Relaxed point defects in LiP3H2 (Cc)

Each is one defect in a periodic cell, named by the atoms that it adds and removes. Nearby atoms may have rearranged, and its site needn't be the most stable one. Unless it was free, the lattice is the bulk crystal's, which may come from another functional.

One P vacancy (H24Li12P35, charge +1), loosely relaxed in r2SCAN:
71
Lattice="-1.3855 5.1289 7.8337 1.3855 5.1289 -7.8337 -15.3089 -2.5644 0.0078" pbc="T T T"
P 0.526 5.307 -7.037
H -5.128 3.142 -5.488
P -8.122 2.716 -5.446
P -14.234 3.512 -4.971
P -10.087 1.936 -4.833
Li -2.579 3.971 -4.629
P -4.025 6.063 -4.421
H -10.656 3.068 -4.181
H -5.319 5.667 -3.986
P -0.388 4.988 -3.708
Li -7.629 3.959 -3.287
P -9.247 0.907 -3.057
P -9.239 6.075 -3.073
H -0.794 6.096 -2.917
P -3.369 7.46 -2.895
P -3.309 2.276 -2.839
H -10.452 0.317 -2.588
H -10.475 5.513 -2.645
P -5.293 3.04 -2.272
P -14.606 1.237 -2.134
H -0.482 3.08 -1.837
Li -13.009 4.177 -1.69
P -14.723 6.152 -1.67
H -5.808 1.895 -1.594
P -8.742 2.373 -1.553
H -5.834 7.055 -1.62
P -8.755 7.514 -1.533
H -0.646 8.154 -1.255
P -10.727 3.094 -0.947
Li -3.129 6.237 -0.714
Li -3.031 1.041 -0.591
P -4.612 4.155 -0.489
H -11.226 1.943 -0.272
P -14.183 2.352 -0.322
H -11.245 7.067 -0.287
H -5.884 4.62 -0.057
P -14.16 7.51 -0.057
H -5.892 -0.492 -0.022
P -0.825 5.648 0.396
Li -8.342 1.112 0.621
Li -8.339 6.276 0.649
P -9.932 4.167 0.834
P -10 -0.971 0.86
P -4.021 2.743 1.042
H -1.319 4.513 1.102
P -4.045 7.851 1.051
H -11.227 -0.394 1.29
H -11.158 4.728 1.298
H -1.157 9.132 1.285
P -6.026 2.034 1.602
Li -13.366 5.9 1.679
P -6.022 7.114 1.669
Li -13.588 1.253 1.93
H -6.522 3.206 2.243
P -15.257 4.135 2.176
P -9.406 2.734 2.36
H -1.135 7.336 2.623
H -1.149 2.093 2.784
P -11.385 2.04 2.986
Li -3.771 3.972 3.21
P -5.3 6.012 3.446
P -14.808 2.695 3.727
H -11.867 3.194 3.672
H -6.561 5.532 3.894
P -1.517 4.668 4.355
Li -9.007 3.971 4.548
H -1.961 5.858 5.004
P -6.718 3.093 5.566
Li -14.423 4.011 5.887
P -12.133 3.104 6.891
P -6.013 4.158 7.374

One P vacancy (H24Li12P35, charge -1), loosely relaxed in r2SCAN:
71
Lattice="-1.3855 5.1289 7.8337 1.3855 5.1289 -7.8337 -15.3089 -2.5644 0.0078" pbc="T T T"
H 0.117 5.551 -6.346
H -5.127 3.185 -5.637
P -8.072 2.699 -5.511
P -10.07 1.989 -4.903
H -13.54 3.693 -4.949
Li -2.258 4.055 -4.704
P -3.96 6.045 -4.519
H -10.531 3.164 -4.244
H -5.218 5.533 -4.102
P -13.281 2.825 -3.841
P -0.052 4.828 -3.502
Li -7.698 3.949 -3.337
P -9.307 0.944 -3.104
P -9.296 6.021 -3.136
P -3.331 2.352 -2.987
P -3.392 7.442 -2.97
H -10.536 0.392 -2.653
H -10.516 5.44 -2.699
H -0.584 5.891 -2.705
P -5.311 3.103 -2.382
P -14.759 0.957 -1.83
H -5.814 1.941 -1.729
Li -13.202 4.075 -1.695
H -5.863 7.111 -1.656
P -8.768 2.369 -1.567
P -8.796 7.451 -1.587
P -14.805 6.208 -1.477
H -0.717 3.028 -1.434
H -0.761 8.296 -1.048
P -10.724 3.155 -0.907
Li -2.88 1.115 -0.774
Li -3.029 6.234 -0.776
P -4.604 4.167 -0.57
H -11.239 1.994 -0.261
H -11.303 7.085 -0.326
H -5.792 -0.385 -0.14
P -14.191 2.213 -0.148
H -5.868 4.665 -0.148
P -14.258 7.775 -0.054
P -0.845 5.546 0.432
P -0.715 1.239 0.457
Li -8.389 1.115 0.6
Li -8.356 6.251 0.592
P -9.972 -0.991 0.791
P -9.884 4.145 0.888
P -4.011 7.907 0.946
P -4.051 2.734 0.952
H -1.402 4.407 1.112
H -11.186 -0.415 1.249
H -11.092 4.737 1.349
P -6.043 2.014 1.529
P -6 7.166 1.525
Li -14.778 0.645 1.75
Li -13.986 6.407 2.056
H -6.552 3.169 2.194
P -15.409 4.066 2.24
P -9.415 2.681 2.399
H -1.344 7.144 2.687
P -11.421 1.899 2.876
Li -3.722 3.96 3.167
P -5.297 6.068 3.313
H -11.984 3.046 3.511
P -14.902 2.56 3.738
H -6.562 5.585 3.744
Li -9.112 3.951 4.546
P -1.595 4.615 4.478
H -2.007 5.828 5.117
P -6.73 3.114 5.485
Li -14.543 3.956 5.862
P -12.157 3.095 6.839
P -5.941 4.202 7.248

One P vacancy (H24Li12P35, charge -3), loosely relaxed in r2SCAN:
71
Lattice="-1.3855 5.1289 7.8337 1.3855 5.1289 -7.8337 -15.3089 -2.5644 0.0078" pbc="T T T"
H 0.106 4.614 -6.547
H -5.089 3.167 -5.692
P -8.053 2.612 -5.459
P -10.048 1.892 -4.849
Li -2.351 4.06 -4.719
P -3.964 6.081 -4.537
H -10.518 3.053 -4.174
P -13.447 2.921 -4.104
H -5.098 5.522 -3.863
P -0.14 4.774 -3.569
Li -7.639 3.835 -3.263
P -9.25 0.856 -3.052
P -9.393 5.988 -3.121
P -3.338 2.3 -3.035
P -3.207 7.432 -3.023
H -0.594 5.919 -2.844
H -10.461 0.228 -2.653
H -10.598 5.415 -2.635
P -5.281 3.053 -2.345
Li -13.357 3.967 -1.817
P -14.782 1.1 -1.73
P -14.811 6.087 -1.696
H -5.629 7.03 -1.691
H -0.739 3.009 -1.594
P -8.795 7.383 -1.57
P -8.828 2.288 -1.491
H -5.631 2.008 -1.441
H -0.735 8.163 -1.209
P -10.844 3.049 -0.942
Li -2.933 1.255 -0.786
P -4.551 4.517 -0.84
H -11.376 1.915 -0.271
H -11.3 7.087 -0.305
P -14.652 2.594 -0.215
H -5.72 -0.475 -0.141
H -1.968 4.06 -0.15
P -14.163 7.476 -0.149
H -5.705 4.311 -0.026
P -3.146 3.481 0.441
P -0.797 0.558 0.474
Li -1.728 5.955 0.586
Li -8.319 6.163 0.612
Li -8.326 1.124 0.783
P -10.043 4.105 0.837
P -9.93 -1.045 0.868
P -3.929 7.86 0.969
H -11.249 4.739 1.241
H -11.154 -0.484 1.323
P -5.948 7.142 1.484
P -6.124 2.05 1.605
Li -14.067 1.448 1.844
Li -13.978 6.228 2.07
P -15.315 -0.799 2.171
P -9.621 2.686 2.405
H -6.883 3.007 2.353
P -15.636 4.385 2.427
H -1.236 2.348 2.579
Li -3.804 3.885 2.899
P -11.617 1.97 2.979
P -5.323 6.01 3.273
H -0.948 7.784 3.407
H -12.103 3.082 3.723
H -6.612 5.579 3.69
P -14.926 2.832 3.78
P -1.583 4.666 4.361
Li -8.967 3.841 4.571
H -2.102 5.795 5.073
P -6.531 3.067 5.465
Li -14.718 4.057 5.917
P -12.128 3.097 6.881
P -5.839 4.162 7.272

One P vacancy (H24Li12P35, charge -2, atomic moments summing to 0.5 μB), loosely relaxed in r2SCAN:
71
Lattice="-1.3855 5.1289 7.8337 1.3855 5.1289 -7.8337 -15.3089 -2.5644 0.0078" pbc="T T T"
H 0.086 4.561 -6.633
H -5.078 3.171 -5.655
P -8.025 2.617 -5.47
P -10.024 1.912 -4.862
Li -2.403 4.074 -4.646
P -3.956 6.112 -4.44
H -10.491 3.08 -4.196
P -13.443 2.844 -4.123
H -5.128 5.581 -3.811
P -0.135 4.724 -3.56
Li -7.647 3.842 -3.275
P -9.247 0.867 -3.058
P -9.379 5.972 -3.122
P -3.345 2.301 -2.998
H -0.583 5.888 -2.861
P -3.185 7.415 -2.883
H -10.464 0.244 -2.67
H -10.595 5.416 -2.641
P -5.3 3.05 -2.346
Li -13.327 3.971 -1.86
P -14.81 6.108 -1.771
P -14.765 1.081 -1.727
H -5.616 7.071 -1.585
P -8.785 7.373 -1.581
P -8.822 2.294 -1.492
H -0.667 2.916 -1.537
H -5.65 2.018 -1.426
H -0.731 8.158 -1.3
P -10.818 3.064 -0.917
P -4.603 4.538 -0.853
Li -2.965 1.287 -0.753
H -11.267 7.084 -0.271
H -11.342 1.933 -0.229
P -14.612 2.549 -0.19
H -1.994 4.128 -0.223
P -14.172 7.474 -0.202
H -5.712 -0.462 -0.049
H -5.727 4.285 -0.011
P -0.808 0.536 0.439
P -3.147 3.553 0.418
Li -2.046 6.025 0.457
Li -8.285 6.164 0.606
Li -8.234 1.165 0.788
P -9.892 -1.033 0.861
P -9.996 4.109 0.864
P -3.917 7.901 1.051
H -11.108 -0.458 1.32
H -11.194 4.751 1.28
P -5.934 7.152 1.516
P -6.052 2.168 1.727
Li -14.039 1.341 1.902
Li -13.881 6.235 2.013
P -15.352 -0.862 2.173
P -15.578 4.362 2.231
P -9.581 2.673 2.417
H -6.852 3.073 2.498
H -1.285 2.235 2.605
Li -3.99 3.786 2.849
P -11.583 1.964 2.978
H -1.186 7.655 3.05
P -5.325 6.011 3.303
P -15.001 2.881 3.686
H -12.074 3.083 3.708
H -6.623 5.598 3.71
P -1.641 4.667 4.303
Li -8.949 3.845 4.586
H -2.182 5.79 5.007
P -6.505 3.092 5.554
Li -14.61 4.035 5.907
P -12.107 3.085 6.89
P -5.826 4.203 7.349

One H vacancy (H23Li12P36, charge +1), loosely relaxed in r2SCAN:
71
Lattice="-1.3855 5.1289 7.8337 1.3855 5.1289 -7.8337 -15.3089 -2.5644 0.0078" pbc="T T T"
H 0.067 4.508 -6.593
H -5.187 3.135 -5.644
P -10.188 1.975 -4.946
Li -2.351 4.045 -4.695
P -3.895 6.114 -4.495
H -10.342 3.274 -4.4
P -13.498 2.843 -4.032
H -5.168 5.666 -4.045
P -0.198 4.763 -3.454
P -9.258 0.964 -3.175
Li -7.63 4.047 -3.127
P -9.306 6.014 -3.077
P -3.327 2.366 -2.973
P -3.277 7.524 -2.971
H -10.468 0.358 -2.748
H -0.652 5.909 -2.732
H -10.537 5.528 -2.565
P -5.319 3.075 -2.384
Li -13.139 4.025 -1.839
P -14.869 1.014 -1.693
H -5.798 1.924 -1.694
P -14.71 6.078 -1.668
H -5.728 7.073 -1.706
P -8.779 2.363 -1.599
P -8.595 7.369 -1.515
H -0.838 3.142 -1.262
H -0.66 8.138 -1.256
P -10.746 3.103 -0.922
Li -3.027 1.141 -0.762
Li -3.034 6.287 -0.777
P -4.622 4.218 -0.614
P -10.449 7.709 -0.408
H -11.216 1.94 -0.244
H -5.896 4.687 -0.182
H -5.882 -0.452 -0.138
P -14.21 2.37 -0.133
P -14.162 7.49 -0.109
Li -7.986 5.894 0.407
P -0.843 0.501 0.494
P -0.87 5.648 0.503
Li -8.226 1.206 0.594
P -9.981 -0.765 0.796
P -4.02 2.83 0.929
P -9.867 4.088 0.87
P -4.034 7.916 0.973
H -11.312 -0.505 1.22
H -1.345 4.512 1.227
H -11.038 4.752 1.331
P -5.986 2.097 1.562
P -5.997 7.125 1.552
P -9.725 7.503 1.714
Li -13.836 1.161 2.037
Li -13.962 6.292 2.071
P -15.405 -0.889 2.231
H -6.481 3.255 2.235
P -15.452 4.232 2.261
P -9.421 2.626 2.391
H -1.334 2.221 2.658
H -1.399 7.266 2.725
P -11.442 1.984 2.992
Li -3.668 4.044 3.128
P -5.268 6.059 3.344
H -11.876 3.161 3.664
P -14.826 2.818 3.786
H -6.517 5.544 3.79
P -1.495 4.678 4.408
Li -8.969 3.945 4.521
H -1.97 5.816 5.136
P -6.644 3.119 5.474
Li -14.889 4.029 5.943
P -5.988 4.211 7.282

One H vacancy (H23Li12P36, charge -1), loosely relaxed in r2SCAN:
71
Lattice="-1.3855 5.1289 7.8337 1.3855 5.1289 -7.8337 -15.3089 -2.5644 0.0078" pbc="T T T"
H 0.076 4.471 -6.645
H -5.175 3.18 -5.599
P -8.102 2.802 -5.545
P -10.018 2.033 -4.809
Li -2.367 4.001 -4.662
P -3.93 6.069 -4.475
P -13.466 2.782 -4.097
H -10.503 3.181 -4.118
H -5.188 5.578 -4.033
P -0.142 4.649 -3.495
Li -7.763 3.97 -3.363
P -9.275 6.105 -3.097
P -9.243 0.957 -3.039
P -3.357 2.34 -2.932
P -3.346 7.478 -2.935
H -10.514 5.54 -2.683
H -0.619 5.764 -2.739
H -10.45 0.379 -2.552
P -5.334 3.12 -2.347
Li -13.046 3.969 -1.9
P -14.684 0.91 -1.764
H -5.852 1.97 -1.686
P -14.698 6.038 -1.75
H -5.841 7.084 -1.688
P -8.718 2.401 -1.511
P -8.776 7.536 -1.541
H -0.608 2.916 -1.343
H -0.634 8.059 -1.344
P -10.704 3.129 -0.907
Li -3.053 1.114 -0.736
Li -3.046 6.25 -0.735
P -4.619 4.191 -0.546
H -11.28 7.094 -0.377
H -11.168 1.974 -0.208
P -14.148 2.297 -0.193
P -14.157 7.434 -0.187
H -5.899 -0.466 -0.118
H -5.879 4.684 -0.111
P -0.827 0.455 0.434
P -0.805 5.597 0.435
Li -8.626 1.037 0.637
Li -8.439 6.355 0.618
P -10.298 -0.854 0.895
P -9.925 4.226 0.856
P -4.048 2.769 0.981
P -4.056 7.896 0.989
H -1.295 4.483 1.181
H -11.151 4.794 1.303
P -6.031 1.994 1.552
P -6.05 7.155 1.574
Li -13.55 1.017 1.928
Li -13.683 6.283 2.033
P -15.356 -0.944 2.169
H -6.553 3.151 2.201
P -15.311 4.161 2.188
P -9.419 2.786 2.385
H -1.277 2.19 2.587
H -1.225 7.299 2.621
P -11.415 2.092 2.977
Li -3.747 4.009 3.166
P -5.329 6.067 3.358
P -14.81 2.725 3.722
H -11.851 3.24 3.705
H -6.589 5.575 3.796
P -1.502 4.637 4.328
Li -9.103 3.994 4.567
H -1.959 5.769 5.069
P -6.714 3.11 5.489
Li -14.388 3.954 5.917
P -12.139 3.177 6.911
P -6.015 4.185 7.291

One interstitial Li atom (H24Li13P36, charge +1), loosely relaxed in r2SCAN:
73
Lattice="-1.3855 5.1289 7.8337 1.3855 5.1289 -7.8337 -15.3089 -2.5644 0.0078" pbc="T T T"
H 0.131 4.343 -6.63
H -5.121 3.237 -5.594
P -13.949 4.015 -5.562
P -8.04 2.743 -5.453
P -10.029 2.029 -4.858
Li -2.392 4.023 -4.654
P -3.876 6.122 -4.473
H -10.524 3.19 -4.193
H -5.161 5.68 -4.055
P -13.422 2.626 -3.998
P -0.146 4.587 -3.451
Li -7.657 3.985 -3.285
P -9.269 0.961 -3.073
P -9.205 6.094 -3.042
P -3.337 2.357 -2.924
P -3.3 7.547 -2.944
H -0.587 5.743 -2.737
H -10.495 0.391 -2.633
H -10.444 5.548 -2.606
P -5.313 3.107 -2.325
Li -13.086 3.848 -1.801
P -14.698 6.004 -1.76
P -14.863 0.812 -1.695
H -5.771 7.107 -1.682
H -5.801 1.961 -1.633
P -8.755 2.392 -1.536
P -8.7 7.548 -1.524
H -0.831 2.833 -1.402
H -0.647 8.068 -1.344
P -10.727 3.11 -0.87
Li -3.232 6.337 -0.809
Li -3.021 1.116 -0.741
P -4.618 4.233 -0.559
H -11.173 7.096 -0.256
H -11.182 1.959 -0.162
P -14.13 7.386 -0.189
H -5.852 -0.43 -0.087
H -5.893 4.632 -0.073
P -14.394 2.131 -0.037
P -0.894 5.887 0.299
P -0.799 0.36 0.483
Li -8.305 1.148 0.62
Li -8.333 6.291 0.631
H -1.903 4.965 0.818
P -9.92 -0.937 0.859
P -3.929 2.836 0.95
P -9.895 4.191 0.881
P -4.02 7.922 1.003
H -11.143 -0.36 1.305
H -11.11 4.747 1.369
P -5.911 2.09 1.56
P -6.015 7.202 1.581
Li -0.775 3.894 1.931
Li -13.678 6.203 2.018
Li -13.489 0.994 2.093
H -6.406 3.257 2.214
P -15.422 4.234 2.188
P -9.35 2.743 2.391
H -1.298 1.942 2.711
H -1.344 7.321 2.654
P -11.335 2.04 3.004
Li -3.841 4.063 3.15
P -5.339 6.1 3.366
P -14.87 2.735 3.673
H -11.828 3.202 3.667
H -6.608 5.639 3.807
P -1.536 4.61 4.346
Li -9.025 4.023 4.552
H -2.045 5.753 5.032
P -6.67 3.152 5.503
Li -14.448 3.94 5.941
P -12.083 3.129 6.905
P -5.971 4.223 7.311

One interstitial P atom (H24Li12P37, charge +1), loosely relaxed in r2SCAN:
73
Lattice="-1.3855 5.1289 7.8337 1.3855 5.1289 -7.8337 -15.3089 -2.5644 0.0078" pbc="T T T"
H 0.062 4.342 -6.675
H -11.035 4.471 -5.713
H -5.107 3.206 -5.593
P -8.007 2.692 -5.467
P -9.992 1.955 -4.86
Li -2.296 4.019 -4.672
P -3.838 6.095 -4.481
H -10.473 3.082 -4.131
H -5.116 5.625 -4.071
P -13.493 2.831 -4.048
P -0.127 4.642 -3.368
Li -7.443 3.891 -3.316
P -9.151 0.897 -3.103
P -9.062 5.951 -3.075
P -3.247 2.345 -2.968
P -3.28 7.516 -2.943
H -10.324 5.367 -2.781
H -0.618 5.789 -2.671
H -10.375 0.35 -2.628
P -5.209 3.091 -2.337
Li -13.113 4.072 -1.906
Li -13.119 -1.044 -1.773
P -14.665 6.122 -1.684
H -5.768 7.067 -1.7
P -8.74 7.532 -1.661
P -14.688 0.995 -1.577
H -5.694 1.941 -1.645
P -8.629 2.359 -1.597
H -0.592 8.128 -1.268
P -10.621 3.149 -1.098
H -0.626 3.059 -1.121
Li -3.024 1.11 -0.786
Li -3.023 6.305 -0.755
P -4.521 4.218 -0.561
H -11.199 1.987 -0.514
H -11.172 7.1 -0.287
H -5.897 -0.46 -0.148
P -14.135 2.473 -0.08
H -5.798 4.664 -0.122
P -14.165 7.508 -0.091
P -0.898 0.386 0.463
Li -8.096 1.098 0.52
P -0.824 5.736 0.499
Li -8.295 6.293 0.573
P -9.951 4.17 0.742
P -9.872 -0.984 0.853
P -3.908 2.806 0.962
P -4.02 7.938 0.963
P -11.722 0.19 1.218
H -11.214 4.598 1.23
H -1.31 4.582 1.207
P -5.888 2.067 1.552
P -5.993 7.184 1.563
Li -14.617 1.252 1.991
Li -13.801 6.315 2.082
P -9.289 2.727 2.225
H -6.391 3.229 2.21
P -15.683 -0.982 2.254
P -15.421 4.317 2.272
H -1.692 1.853 2.698
H -1.37 7.388 2.684
P -11.038 1.635 2.75
H -12.18 2.464 2.913
Li -3.68 4.048 3.159
P -5.273 6.077 3.339
P -14.837 2.927 3.835
H -6.537 5.615 3.799
P -1.506 4.741 4.432
Li -8.942 3.974 4.464
H -2.004 5.837 5.201
P -6.665 3.101 5.466
P -12.103 3.136 6.867
P -6.003 4.214 7.263

One interstitial P atom (H24Li12P37, charge +3), loosely relaxed in r2SCAN:
73
Lattice="-1.3855 5.1289 7.8337 1.3855 5.1289 -7.8337 -15.3089 -2.5644 0.0078" pbc="T T T"
P -8.665 3.628 -6.946
H 0.042 4.458 -6.594
H -5.134 3.371 -5.609
P -8.054 2.36 -5.326
Li -2.279 4.171 -4.665
P -4.154 6.275 -4.527
P -9.969 1.733 -4.427
H -5.478 5.921 -4.145
P -13.457 2.854 -4.047
H -10.384 2.961 -3.837
Li -7.401 4.023 -3.579
P -0.115 4.716 -3.391
P -9.079 5.934 -3.212
P -3.322 2.504 -2.985
H -10.281 5.24 -2.906
P -9.143 0.781 -2.591
H -0.554 5.849 -2.636
P -5.295 3.254 -2.411
H -10.371 0.351 -2.024
Li -13.337 4.075 -1.902
P -14.687 0.969 -1.658
H -5.8 2.131 -1.688
P -14.787 6.116 -1.647
P -8.854 7.321 -1.569
H -5.809 7.17 -1.532
P -8.676 2.546 -1.297
H -0.63 3.057 -1.19
H -0.748 8.216 -1.222
P -10.758 3.116 -0.861
Li -2.931 1.197 -0.846
Li -2.904 6.429 -0.767
P -4.64 4.436 -0.661
H -11.389 6.635 -0.481
H -5.905 4.944 -0.255
H -11.184 1.949 -0.169
H -5.803 -0.16 -0.065
P -14.106 2.389 -0.116
P -14.198 7.498 -0.08
Li -7.749 -0.982 0.031
P -0.884 0.475 0.519
P -0.789 5.645 0.496
Li -8.222 6.178 0.605
P -8.081 1.637 0.749
P -4.218 2.899 0.826
P -10.025 4.313 0.818
P -4.02 8.072 0.987
H -1.251 4.484 1.195
H -11.099 -0.659 1.34
H -11.239 4.662 1.462
P -6.012 7.341 1.549
P -6.144 2.514 1.643
Li -14.017 1.111 2.014
Li -13.918 6.277 2.12
P -9.326 2.771 2.209
P -15.519 -0.895 2.259
H -6.638 3.691 2.263
P -15.4 4.216 2.278
H -1.477 2.105 2.725
H -1.355 7.248 2.722
P -11.243 1.74 2.755
Li -3.702 4.157 3.133
H -11.695 2.97 3.314
P -5.349 6.213 3.338
P -14.81 2.785 3.797
H -6.637 5.799 3.777
P -1.514 4.715 4.408
Li -9.038 3.856 4.635
P -4.862 2.52 4.82
H -1.943 5.883 5.113
P -6.801 3.209 5.585
Li -14.59 3.983 5.989
P -12.293 2.759 6.88
P -5.978 4.348 7.297

One interstitial P atom (H24Li12P37, charge -1), loosely relaxed in r2SCAN:
73
Lattice="-1.3855 5.1289 7.8337 1.3855 5.1289 -7.8337 -15.3089 -2.5644 0.0078" pbc="T T T"
H -0.024 4.473 -6.586
H -11.152 3.411 -6.436
H -5.123 3.216 -5.604
P -8.013 2.689 -5.477
P -9.967 1.923 -4.799
Li -2.287 4.039 -4.669
P -3.862 6.103 -4.502
P -13.457 2.859 -4.134
H -10.465 3.051 -4.095
H -5.118 5.62 -4.041
P -0.107 4.707 -3.463
Li -7.676 3.955 -3.371
P -9.197 6.032 -3.215
P -9.117 0.904 -3.02
P -3.249 7.517 -2.978
P -3.314 2.39 -2.947
H -0.582 5.861 -2.771
H -10.437 5.528 -2.729
H -10.327 0.321 -2.549
P -5.305 3.15 -2.38
Li -13.101 4.038 -1.939
P -14.853 5.975 -1.828
P -14.69 1.027 -1.667
H -5.808 1.997 -1.711
H -5.707 7.073 -1.72
P -8.515 7.3 -1.6
Li -12.989 -1.109 -1.511
P -8.679 2.41 -1.528
H -0.81 7.996 -1.501
H -0.646 3.093 -1.259
P -10.684 3.135 -0.97
Li -3.013 1.147 -0.767
Li -3.007 6.303 -0.742
P -4.604 4.234 -0.579
H -11.034 6.98 -0.368
H -11.175 1.987 -0.28
H -5.87 -0.443 -0.183
H -5.87 4.718 -0.151
P -14.272 7.26 -0.202
P -14.169 2.477 -0.14
P -0.886 0.399 0.439
P -0.83 5.725 0.516
Li -8.495 1.098 0.645
Li -8.341 6.241 0.635
P -10.032 -1.015 0.809
P -9.916 4.233 0.794
P -4.019 2.813 0.943
P -12.111 -0.432 1.016
P -4.019 7.943 0.977
H -1.277 4.566 1.223
H -11.15 4.768 1.249
P -5.998 2.035 1.537
P -6.005 7.192 1.56
P -15.45 -0.894 2.124
Li -13.591 1.272 2.053
Li -13.737 6.274 2.057
H -6.508 3.187 2.203
P -9.385 2.814 2.334
P -15.346 4.256 2.298
H -1.424 2.101 2.555
H -1.261 7.399 2.722
P -11.379 2.283 3.077
Li -3.689 4.066 3.108
P -5.282 6.11 3.348
H -6.541 5.612 3.782
P -14.835 2.858 3.862
H -11.576 3.364 3.992
P -1.541 4.723 4.334
Li -8.979 3.925 4.539
H -2.032 5.8 5.136
P -6.624 3.114 5.454
P -11.845 2.983 6.809
P -5.972 4.216 7.26

One interstitial P atom (H24Li12P37, charge -3), loosely relaxed in r2SCAN:
73
Lattice="-1.3855 5.1289 7.8337 1.3855 5.1289 -7.8337 -15.3089 -2.5644 0.0078" pbc="T T T"
H 0.049 4.459 -6.532
H -5.054 3.149 -5.65
P -8.012 2.93 -5.486
P -9.991 2.169 -4.889
Li -2.248 3.973 -4.702
P -3.985 5.969 -4.522
H -10.441 3.283 -4.12
H -5.254 5.481 -4.107
P -13.491 2.715 -3.998
P -0.19 4.651 -3.379
Li -7.578 4.097 -3.258
P -9.191 1.019 -3.178
P -3.344 2.264 -3.012
P -3.386 7.336 -2.952
P -8.863 6.172 -2.924
H -10.413 0.457 -2.718
H -0.519 5.819 -2.616
P -5.324 3.017 -2.414
H -0.928 2.361 -2.266
H -9.839 5.403 -2.214
H -5.819 1.858 -1.752
P 0.131 3.19 -1.815
Li -13.031 3.945 -1.801
H -5.908 7.098 -1.7
P -8.595 2.394 -1.631
P -14.726 5.95 -1.591
H -0.625 7.923 -1.137
P -10.497 3.306 -1.006
Li -2.954 1.118 -0.776
Li -2.877 6.081 -0.749
P -4.623 4.103 -0.606
H -11.012 2.206 -0.258
H -11.121 7.204 -0.336
H -5.822 -0.478 -0.172
H -5.894 4.606 -0.217
P -14.216 7.412 -0.083
P -13.887 2.586 0.089
P -0.872 0.455 0.548
P -0.746 5.398 0.521
Li -8.296 6.521 0.548
Li -8.498 1.242 0.595
P -9.56 4.337 0.734
P -9.993 -0.791 0.821
P -3.972 7.869 0.896
P -4.092 2.697 0.955
H -10.778 5.038 1.04
H -1.105 4.206 1.215
H -11.217 -0.243 1.295
P -12.902 4.024 1.417
P -6.088 1.966 1.548
P -5.964 7.132 1.483
Li -13.953 6.117 2.109
Li -13.873 1.225 2.163
H -6.571 3.11 2.245
P -15.376 -0.973 2.297
P -9.55 2.838 2.288
P -0.6 6.678 2.348
P -11.791 2.593 2.645
H -1.31 2.12 2.733
H -1.988 6.528 2.675
Li -3.728 3.877 3.173
P -5.312 5.997 3.271
H -6.601 5.537 3.655
P -15.041 2.742 3.836
H -11.807 3.32 3.865
Li -9.135 4.013 4.421
P -1.63 4.461 4.486
H -2.216 5.538 5.217
P -6.729 3.071 5.433
Li -14.688 4.032 5.968
P -9.997 2.672 6.343
P -12.074 3.269 6.844
P -5.955 4.159 7.204

One interstitial P atom (H24Li12P37, charge +2, atomic moments summing to 0.5 μB), loosely relaxed in r2SCAN:
73
Lattice="-1.3855 5.1289 7.8337 1.3855 5.1289 -7.8337 -15.3089 -2.5644 0.0078" pbc="T T T"
P -8.713 3.785 -7.104
H 0.074 4.476 -6.604
P -8.175 2.454 -5.513
H -5.244 3.329 -5.52
P -10.154 1.784 -4.834
Li -2.326 4.136 -4.545
H -10.589 2.979 -4.195
P -3.913 6.232 -4.228
P -13.469 2.795 -4.044
H -5.202 5.801 -3.81
Li -7.517 3.899 -3.532
P -0.138 4.704 -3.384
P -8.982 6.004 -3.245
P -9.366 0.772 -3.032
P -3.388 2.488 -2.858
H -10.22 5.379 -2.936
P -3.344 7.712 -2.768
H -0.56 5.845 -2.634
H -10.578 0.293 -2.469
P -5.374 3.198 -2.259
Li -13.235 4.028 -1.89
P -14.696 0.964 -1.655
P -8.812 2.433 -1.731
P -14.716 6.101 -1.662
H -5.852 2.054 -1.554
P -8.779 7.444 -1.635
H -5.799 7.186 -1.516
H -0.627 3.011 -1.204
H -0.665 8.165 -1.241
P -10.783 3.025 -1.014
Li -2.997 1.21 -0.707
Li -3.036 6.404 -0.591
H -11.306 6.712 -0.588
P -4.73 4.36 -0.482
H -11.179 1.865 -0.29
P -14.15 2.386 -0.108
P -14.167 7.512 -0.107
Li -7.84 -0.646 0.011
H -5.84 -0.137 0.014
H -6.011 4.787 -0.041
P -0.852 0.491 0.508
P -0.842 5.613 0.508
Li -8.287 6.226 0.53
P -9.996 4.25 0.63
P -7.835 1.708 0.932
P -4.165 2.88 1.02
P -4.098 8.073 1.113
H -11.208 -0.568 1.15
H -1.281 4.462 1.233
H -11.226 4.585 1.254
P -6.088 7.311 1.649
Li -13.92 1.121 2.028
P -6.042 2.407 1.964
Li -13.927 6.246 2.04
P -9.208 2.874 2.154
P -15.445 -0.915 2.263
P -15.43 4.214 2.256
P -11.103 1.807 2.71
H -1.386 2.146 2.714
H -6.477 3.563 2.659
H -1.373 7.254 2.723
Li -3.706 4.179 3.237
H -11.589 3.024 3.271
P -5.384 6.211 3.443
P -14.795 2.805 3.774
H -6.654 5.747 3.887
P -1.478 4.701 4.407
Li -9.014 3.964 4.523
H -1.915 5.851 5.134
P -6.751 3.239 5.649
Li -14.557 4.004 5.955
P -12.246 2.834 6.733
P -6.016 4.352 7.412
